Relaxed structures from a DFT study of these cases, among others:
- the reaction Al* + F* + HNMe2(g) → Al(NMe2)* + HF(g) at a top Al atom (originally bonded to 5 F) on α-AlF3(01-12) at its fivefold site
- the reaction Al(NMe2)* + 2 F* → Al vacancy + AlF2(NMe2)(g) at a top Al atom (originally bonded to 5 F) on α-AlF3(01-12) at its fivefold site
- the reaction Al* + 3 F* → Al vacancy + AlF3(g) at a top Al atom (originally bonded to 5 F) on α-AlF3(01-12) at its fivefold site
- the reaction Al* + 3 F* + HNMe2(g) → Al vacancy + AlF2(NMe2)(g) + HF(g) at a top Al atom (originally bonded to 5 F) on α-AlF3(01-12) at its fivefold site
- the vacancy left by removing a top Al atom (originally bonded to 5 F) and 3 F on α-AlF3(01-12) at its fivefold site
- the etch reaction AlF3(s) + HNMe2(g) → AlF2(NMe2)(g) + HF(g) of bulk AlF3 (R-3c)
- gaseous AlF2(NMe2)
- the reaction Al* + F* + Ga(NMe2)3(g) → Al(NMe2)* + GaF(NMe2)2(g) at a top Al atom (originally bonded to 5 F) on α-AlF3(01-12) at its fivefold site

They can include metastable forms and reference structures, such as a clean host or a free molecule. Learned potentials proposed many of the starting structures, and made any amorphous part.

A slab (Al48C2F143H6N), relaxed in r2SCAN+rVV10 with the first 56 atoms held:
200
Lattice="13.872 0 0 0.5614 13.8607 0 0 0 30" pbc="T T F"
F 6.68 0.451 6
F 13.616 0.451 6.001
F 3.353 3.916 6
F 10.285 3.914 6.001
F 6.958 7.379 6.001
F 13.898 7.383 6
F 3.633 10.847 6
F 10.57 10.849 6
F 1.965 0.369 7.363
F 8.901 0.369 7.363
F 3.991 1.794 7.396
F 10.927 1.794 7.397
F 5.574 3.834 7.363
F 12.509 3.834 7.362
F 0.663 5.26 7.395
F 7.6 5.259 7.396
F 2.246 7.3 7.363
F 9.181 7.299 7.362
F 4.272 8.725 7.396
F 11.207 8.725 7.395
F 5.854 10.765 7.363
F 12.791 10.765 7.363
F 0.944 12.19 7.396
F 7.88 12.19 7.396
Al 0.153 0.141 7.579
Al 7.089 0.141 7.579
Al 3.762 3.606 7.579
Al 10.697 3.606 7.58
Al 0.434 7.072 7.579
Al 7.37 7.071 7.579
Al 4.042 10.536 7.579
Al 10.978 10.537 7.579
Al 3.605 0.18 7.966
Al 10.541 0.18 7.967
Al 0.277 3.646 7.966
Al 7.214 3.645 7.967
Al 3.886 7.111 7.966
Al 10.822 7.111 7.965
Al 0.559 10.576 7.966
Al 7.494 10.576 7.966
F 6.93 1.913 8.076
F 13.866 1.913 8.076
F 2.002 3.298 8.083
F 8.938 3.297 8.086
F 3.603 5.378 8.076
F 10.539 5.378 8.075
F 5.611 6.763 8.085
F 12.546 6.763 8.082
F 7.211 8.843 8.075
F 14.147 8.843 8.077
F 2.283 10.227 8.084
F 9.219 10.228 8.083
F 3.883 12.308 8.076
F 10.819 12.308 8.077
F 5.891 13.693 8.084
F 12.827 13.693 8.084
F 4.136 3.336 9.412
F 0.812 6.805 9.422
F 7.745 6.81 9.425
F 4.422 10.27 9.423
F 11.355 10.262 9.421
F 1.097 13.729 9.423
F 8.032 13.728 9.419
F 11.043 3.363 9.481
F 3.294 0.604 9.615
F 10.222 0.608 9.61
F 6.933 4.084 9.613
F 13.85 4.068 9.614
F 3.57 7.542 9.613
F 10.512 7.515 9.622
F 7.181 11.003 9.614
F 14.116 11.003 9.615
F 5.464 0.6 10.883
F 12.398 0.582 10.879
F 0.694 2.003 10.875
F 7.609 2.014 10.865
F 2.134 4.066 10.877
F 4.272 5.488 10.867
F 5.733 7.538 10.878
F 12.671 7.526 10.876
F 0.947 8.948 10.878
F 7.879 8.951 10.878
F 2.411 10.996 10.874
F 9.346 10.994 10.884
F 4.559 12.412 10.877
F 11.491 12.399 10.852
F 9.079 4.062 11.004
F 11.214 5.473 10.951
Al 0.281 0.276 11.139
Al 7.217 0.278 11.13
Al 3.88 3.744 11.125
Al 0.547 7.203 11.138
Al 7.485 7.21 11.142
Al 4.161 10.673 11.137
Al 11.098 10.664 11.136
Al 3.748 0.281 11.346
Al 10.681 0.266 11.322
Al 0.424 3.737 11.349
Al 7.347 3.749 11.344
Al 10.837 3.733 11.271
Al 4.021 7.213 11.347
Al 0.698 10.674 11.347
Al 7.63 10.676 11.348
Al 10.958 7.201 11.367
F 3.491 2.042 11.612
F 10.436 2.002 11.645
F 5.587 3.413 11.561
F 12.573 3.371 11.599
F 7.084 5.517 11.609
F 14.042 5.503 11.612
F 2.268 6.891 11.611
F 9.198 6.897 11.621
F 3.771 8.978 11.615
F 10.709 8.975 11.612
F 5.877 10.356 11.614
F 12.816 10.355 11.614
F 7.383 12.441 11.613
F 14.324 12.439 11.619
F 2.557 13.809 11.619
F 9.492 13.801 11.607
F 6.945 0.743 12.876
F 13.831 0.743 12.884
F 3.609 4.213 12.862
F 7.174 7.688 12.88
F 14.111 7.689 12.867
F 3.853 11.142 12.875
F 10.795 11.144 12.882
F 10.689 4.129 13.018
F 11.618 13.746 13.042
F 4.159 -0.001 13.06
F 0.821 3.446 13.064
F 7.603 3.454 13.055
F 4.411 6.943 13.068
F 11.352 6.976 13.084
F 1.098 10.414 13.068
F 8.017 10.393 13.068
F 11.206 2.012 14.286
F 0.961 5.614 14.32
F 2.147 0.651 14.371
F 4.323 2.136 14.383
F 7.837 5.622 14.411
F 2.396 7.583 14.418
F 9.324 7.581 14.444
F 4.538 9.08 14.413
F 11.499 9.076 14.43
F 6.004 11.031 14.433
F 12.951 11.051 14.392
F 8.157 12.529 14.358
F 1.242 12.553 14.425
Al 0.413 0.433 14.522
Al 7.3 0.396 14.524
Al 3.997 3.877 14.511
F 5.72 4.129 14.497
F 12.731 4.063 14.536
Al 0.655 7.341 14.51
Al 7.586 7.355 14.527
Al 4.259 10.814 14.524
Al 11.215 10.798 14.524
F 9.073 0.572 14.605
Al 10.882 0.355 14.797
F 9.205 3.501 14.848
Al 3.897 0.404 14.889
Al 10.973 3.783 14.867
Al 0.602 3.879 14.897
Al 7.486 3.864 14.884
Al 4.151 7.327 14.911
Al 11.098 7.302 14.925
Al 0.839 10.793 14.904
Al 7.774 10.793 14.899
F 2.391 3.494 15.033
F 5.685 0.051 15.1
F 12.649 0.079 15.12
F 7.157 2.03 15.13
F 3.825 5.528 15.115
F 10.779 5.554 15.13
F 5.953 7.041 15.105
F 12.919 7.008 15.111
F 0.524 8.998 15.115
F 7.46 9.006 15.144
F 2.634 10.495 15.11
F 9.582 10.508 15.091
F 4.129 12.465 15.121
F 0.291 2.052 15.186
F 11.117 12.458 15.195
F 3.59 0.831 16.466
H 10.758 0.923 16.467
F 7.306 4.209 16.504
F 0.568 4.398 16.481
F 3.863 7.749 16.493
F 10.839 7.776 16.502
F 0.517 11.221 16.481
F 7.52 11.265 16.476
H 9.295 2.027 16.557
N 11.029 3.173 16.652
C 10.302 2.069 16.958
H 12.354 4.563 17.491
H 12.889 2.902 17.675
C 12.005 3.549 17.67
H 10.333 1.748 18.001
H 11.544 3.518 18.661

A slab (Al48C2F143H6N), relaxed in r2SCAN+rVV10 with the first 56 atoms held:
200
Lattice="13.872 0 0 0.5614 13.8607 0 0 0 30" pbc="T T F"
F 6.68 0.451 6
F 13.616 0.451 6.001
F 3.353 3.916 6
F 10.285 3.914 6.001
F 6.958 7.379 6.001
F 13.898 7.383 6
F 3.633 10.847 6
F 10.57 10.849 6
F 1.965 0.369 7.363
F 8.901 0.369 7.363
F 3.991 1.794 7.396
F 10.927 1.794 7.397
F 5.574 3.834 7.363
F 12.509 3.834 7.362
F 0.663 5.26 7.395
F 7.6 5.259 7.396
F 2.246 7.3 7.363
F 9.181 7.299 7.362
F 4.272 8.725 7.396
F 11.207 8.725 7.395
F 5.854 10.765 7.363
F 12.791 10.765 7.363
F 0.944 12.19 7.396
F 7.88 12.19 7.396
Al 0.153 0.141 7.579
Al 7.089 0.141 7.579
Al 3.762 3.606 7.579
Al 10.697 3.606 7.58
Al 0.434 7.072 7.579
Al 7.37 7.071 7.579
Al 4.042 10.536 7.579
Al 10.978 10.537 7.579
Al 3.605 0.18 7.966
Al 10.541 0.18 7.967
Al 0.277 3.646 7.966
Al 7.214 3.645 7.967
Al 3.886 7.111 7.966
Al 10.822 7.111 7.965
Al 0.559 10.576 7.966
Al 7.494 10.576 7.966
F 6.93 1.913 8.076
F 13.866 1.913 8.076
F 2.002 3.298 8.083
F 8.938 3.297 8.086
F 3.603 5.378 8.076
F 10.539 5.378 8.075
F 5.611 6.763 8.085
F 12.546 6.763 8.082
F 7.211 8.843 8.075
F 14.147 8.843 8.077
F 2.283 10.227 8.084
F 9.219 10.228 8.083
F 3.883 12.308 8.076
F 10.819 12.308 8.077
F 5.891 13.693 8.084
F 12.827 13.693 8.084
F 4.147 3.343 9.433
F 0.814 6.804 9.417
F 7.743 6.809 9.425
F 4.419 10.27 9.426
F 11.358 10.267 9.415
F 1.109 13.72 9.408
F 8.025 13.74 9.427
F 11.044 3.365 9.461
F 3.298 0.602 9.619
F 10.216 0.607 9.608
F 6.922 4.058 9.629
F 13.855 4.077 9.608
F 3.571 7.533 9.615
F 10.504 7.524 9.613
F 7.174 11 9.616
F 14.115 10.99 9.616
F 12.403 0.588 10.835
F 5.459 0.598 10.89
F 0.703 2.006 10.865
F 7.611 2.02 10.911
F 2.148 4.068 10.87
F 4.282 5.479 10.903
F 11.21 5.476 10.941
F 5.73 7.534 10.867
F 12.672 7.527 10.877
F 0.937 8.935 10.892
F 7.873 8.952 10.895
F 2.405 10.98 10.885
F 9.338 11.001 10.862
F 4.556 12.411 10.886
F 11.497 12.411 10.851
F 9.066 4.069 10.959
Al 0.278 0.271 11.11
Al 7.216 0.281 11.146
Al 0.549 7.193 11.131
Al 7.479 7.208 11.142
Al 4.16 10.672 11.14
Al 11.09 10.679 11.125
Al 3.888 3.74 11.159
Al 10.822 3.736 11.237
Al 10.687 0.278 11.327
Al 0.43 3.737 11.336
Al 4.023 7.209 11.348
Al 10.948 7.212 11.341
Al 3.746 0.281 11.359
Al 7.358 3.749 11.388
Al 0.688 10.665 11.35
Al 7.631 10.682 11.353
F 3.496 2.042 11.625
F 10.429 2.016 11.621
F 5.601 3.422 11.634
F 12.564 3.36 11.559
F 7.087 5.514 11.625
F 14.047 5.499 11.599
F 2.272 6.882 11.601
F 9.189 6.9 11.609
F 3.775 8.973 11.62
F 10.697 8.986 11.587
F 5.876 10.357 11.619
F 12.804 10.356 11.614
F 7.38 12.443 11.621
F 14.323 12.43 11.602
F 2.553 13.808 11.612
F 9.493 13.8 11.606
F 13.829 0.733 12.834
F 6.898 0.75 12.883
F 3.577 4.2 12.918
F 14.129 7.614 12.885
F 7.139 7.671 12.88
F 3.846 11.147 12.876
F 10.776 11.178 12.853
F 0.913 3.519 13.046
F 10.545 4.115 12.979
F 11.322 6.99 13.047
F 11.685 13.854 13.035
F 4.121 0.01 13.087
F 7.704 3.489 13.133
F 4.421 6.938 13.069
F 1.06 10.356 13.072
F 8.036 10.424 13.076
F 12.747 4.384 13.857
F 9.086 0.656 14.3
F 2.375 7.518 14.331
F 11.391 9.123 14.323
F 1.192 12.497 14.3
F 4.098 2.145 14.448
F 11.357 2.138 14.388
F 9.279 7.59 14.382
F 4.531 9.076 14.405
F 6.011 11.028 14.381
Al 0.37 0.363 14.463
Al 7.344 0.444 14.523
F 2.104 0.542 14.479
F 7.831 5.619 14.459
Al 0.642 7.385 14.548
Al 7.545 7.352 14.529
Al 4.272 10.815 14.516
Al 11.171 10.85 14.503
F 12.929 10.992 14.461
F 8.154 12.566 14.454
Al 3.901 3.882 14.593
F 5.675 4.01 14.618
Al 11.191 3.916 14.727
Al 10.831 0.437 14.838
Al 0.307 3.858 14.825
Al 3.883 0.385 14.943
F 0.825 5.647 14.867
Al 4.13 7.334 14.892
Al 11.032 7.396 14.85
Al 0.84 10.801 14.905
Al 7.76 10.805 14.917
F 0.271 2.049 14.965
Al 7.597 3.856 14.981
F 12.844 7.212 15.02
F 12.642 0.059 15.1
F 5.693 0.164 15.088
F 3.812 5.545 15.145
F 10.824 5.628 15.082
F 5.921 7.044 15.129
F 7.441 9.003 15.132
F 2.643 10.511 15.086
F 9.556 10.535 15.124
F 11.076 12.493 15.086
F 7.289 2.054 15.202
F 9.426 3.591 15.152
F 2.2 3.655 15.212
F 0.6 9.009 15.196
F 4.182 12.444 15.162
N 12.707 3.84 16.219
F 10.461 0.804 16.421
F 10.78 7.836 16.442
F 3.604 0.786 16.535
F 3.754 7.771 16.455
F 7.424 11.207 16.496
F 0.59 11.298 16.474
H 12.585 1.738 16.642
F 7.336 4.276 16.569
H 12.765 5.953 16.617
C 12.695 5.013 17.14
C 12.668 2.683 17.156
H 11.771 5.029 17.723
H 13.564 2.672 17.785
H 11.797 2.767 17.809
H 13.53 4.94 17.844

A slab (Al48C2F143H6N), relaxed in r2SCAN+rVV10 with the first 56 atoms held:
200
Lattice="13.872 0 0 0.5614 13.8607 0 0 0 30" pbc="T T F"
F 6.68 0.451 6
F 13.616 0.451 6.001
F 3.353 3.916 6
F 10.285 3.914 6.001
F 6.958 7.379 6.001
F 13.898 7.383 6
F 3.633 10.847 6
F 10.57 10.849 6
F 1.965 0.369 7.363
F 8.901 0.369 7.363
F 3.991 1.794 7.396
F 10.927 1.794 7.397
F 5.574 3.834 7.363
F 12.509 3.834 7.362
F 0.663 5.26 7.395
F 7.6 5.259 7.396
F 2.246 7.3 7.363
F 9.181 7.299 7.362
F 4.272 8.725 7.396
F 11.207 8.725 7.395
F 5.854 10.765 7.363
F 12.791 10.765 7.363
F 0.944 12.19 7.396
F 7.88 12.19 7.396
Al 0.153 0.141 7.579
Al 7.089 0.141 7.579
Al 3.762 3.606 7.579
Al 10.697 3.606 7.58
Al 0.434 7.072 7.579
Al 7.37 7.071 7.579
Al 4.042 10.536 7.579
Al 10.978 10.537 7.579
Al 3.605 0.18 7.966
Al 10.541 0.18 7.967
Al 0.277 3.646 7.966
Al 7.214 3.645 7.967
Al 3.886 7.111 7.966
Al 10.822 7.111 7.965
Al 0.559 10.576 7.966
Al 7.494 10.576 7.966
F 6.93 1.913 8.076
F 13.866 1.913 8.076
F 2.002 3.298 8.083
F 8.938 3.297 8.086
F 3.603 5.378 8.076
F 10.539 5.378 8.075
F 5.611 6.763 8.085
F 12.546 6.763 8.082
F 7.211 8.843 8.075
F 14.147 8.843 8.077
F 2.283 10.227 8.084
F 9.219 10.228 8.083
F 3.883 12.308 8.076
F 10.819 12.308 8.077
F 5.891 13.693 8.084
F 12.827 13.693 8.084
F 4.14 3.341 9.415
F 0.825 6.804 9.416
F 7.749 6.812 9.429
F 4.421 10.269 9.425
F 11.356 10.266 9.421
F 1.091 13.727 9.425
F 8.025 13.733 9.424
F 11.038 3.368 9.489
F 3.29 0.601 9.615
F 10.236 0.579 9.625
F 6.93 4.084 9.617
F 13.849 4.071 9.613
F 3.577 7.541 9.617
F 10.463 7.554 9.585
F 7.184 10.998 9.616
F 14.114 10.994 9.616
F 12.673 7.532 10.817
F 5.453 0.596 10.877
F 12.393 0.577 10.887
F 0.686 2.004 10.877
F 7.603 2.019 10.876
F 2.133 4.071 10.866
F 4.274 5.493 10.872
F 11.216 5.484 10.908
F 5.743 7.547 10.9
F 0.948 8.94 10.885
F 7.889 8.952 10.886
F 2.408 10.987 10.877
F 9.348 10.99 10.895
F 4.555 12.409 10.885
F 11.486 12.39 10.923
F 9.074 4.079 10.983
Al 0.272 0.275 11.144
Al 7.209 0.285 11.142
Al 3.879 3.745 11.13
Al 0.552 7.2 11.128
Al 7.492 7.211 11.145
Al 4.16 10.674 11.141
Al 11.1 10.662 11.137
Al 10.825 3.738 11.304
Al 10.955 7.202 11.25
Al 0.698 10.672 11.348
Al 3.741 0.282 11.351
Al 10.678 0.276 11.373
Al 0.421 3.736 11.352
Al 7.355 3.751 11.356
Al 4.024 7.214 11.352
Al 7.628 10.683 11.353
F 3.491 2.045 11.61
F 5.592 3.427 11.58
F 12.569 3.389 11.606
F 7.091 5.527 11.62
F 14.035 5.514 11.606
F 2.266 6.896 11.623
F 9.219 6.897 11.618
F 3.771 8.976 11.618
F 10.713 8.954 11.579
F 12.816 10.333 11.609
F 5.877 10.351 11.617
F 7.377 12.44 11.614
F 14.322 12.427 11.62
F 2.551 13.807 11.613
F 9.48 13.803 11.612
F 10.424 2.014 11.655
F 6.888 0.741 12.877
F 13.835 0.73 12.884
F 3.587 4.219 12.86
F 7.247 7.705 12.896
F 14.066 7.679 12.873
F 10.785 10.997 12.911
F 3.841 11.134 12.881
F 10.651 4.167 13.023
F 11.395 7.017 12.975
F 0.839 3.473 13.057
F 7.664 3.465 13.066
F 4.432 6.95 13.069
F 1.086 10.381 13.072
F 8.015 10.413 13.078
F 11.634 13.807 13.08
F 4.689 13.859 13.069
F 0.935 5.633 14.348
F 2.11 0.59 14.423
F 9.043 0.628 14.378
F 4.275 2.137 14.388
F 11.231 2.062 14.432
F 5.718 4.117 14.422
F 12.721 4.106 14.448
F 7.884 5.657 14.372
F 2.403 7.587 14.365
F 4.54 9.082 14.433
F 12.913 10.9 14.387
F 5.992 11.037 14.409
F 1.177 12.517 14.412
F 8.144 12.547 14.429
Al 0.36 0.412 14.536
Al 7.309 0.438 14.53
Al 3.988 3.879 14.508
Al 0.674 7.339 14.504
Al 4.247 10.817 14.531
Al 7.573 7.355 14.552
Al 11.177 10.796 14.574
Al 11.146 7.235 14.663
F 9.381 7.614 14.673
F 11.417 8.998 14.821
Al 3.882 0.402 14.908
Al 10.807 0.4 14.923
Al 0.561 3.872 14.91
Al 7.499 3.872 14.894
Al 4.149 7.324 14.907
Al 0.823 10.777 14.903
Al 7.738 10.822 14.911
F 9.227 3.579 14.981
F 5.678 0.087 15.093
F 12.624 0.076 15.145
F 0.286 2.062 15.132
F 2.372 3.542 15.054
Al 11.023 3.759 15.057
F 3.839 5.534 15.107
F 10.755 5.658 15.14
F 5.951 7.036 15.118
F 12.864 7.04 15.123
F 0.532 8.96 15.145
F 7.45 9.005 15.134
F 2.618 10.49 15.11
F 9.54 10.489 15.119
F 11.095 12.423 15.121
F 4.133 12.454 15.145
F 7.162 2.068 15.154
F 10.397 0.627 16.514
F 3.593 0.831 16.487
F 0.468 4.4 16.484
F 7.185 4.366 16.456
F 3.816 7.735 16.482
F 0.47 11.17 16.479
F 7.458 11.2 16.504
N 11.224 3.638 16.832
H 12.724 2.164 16.957
H 9.609 4.961 17.2
C 12.097 2.779 17.601
C 10.335 4.342 17.732
H 11.52 2.091 18.233
H 12.771 3.358 18.246
H 9.747 3.646 18.35
H 10.89 4.993 18.428
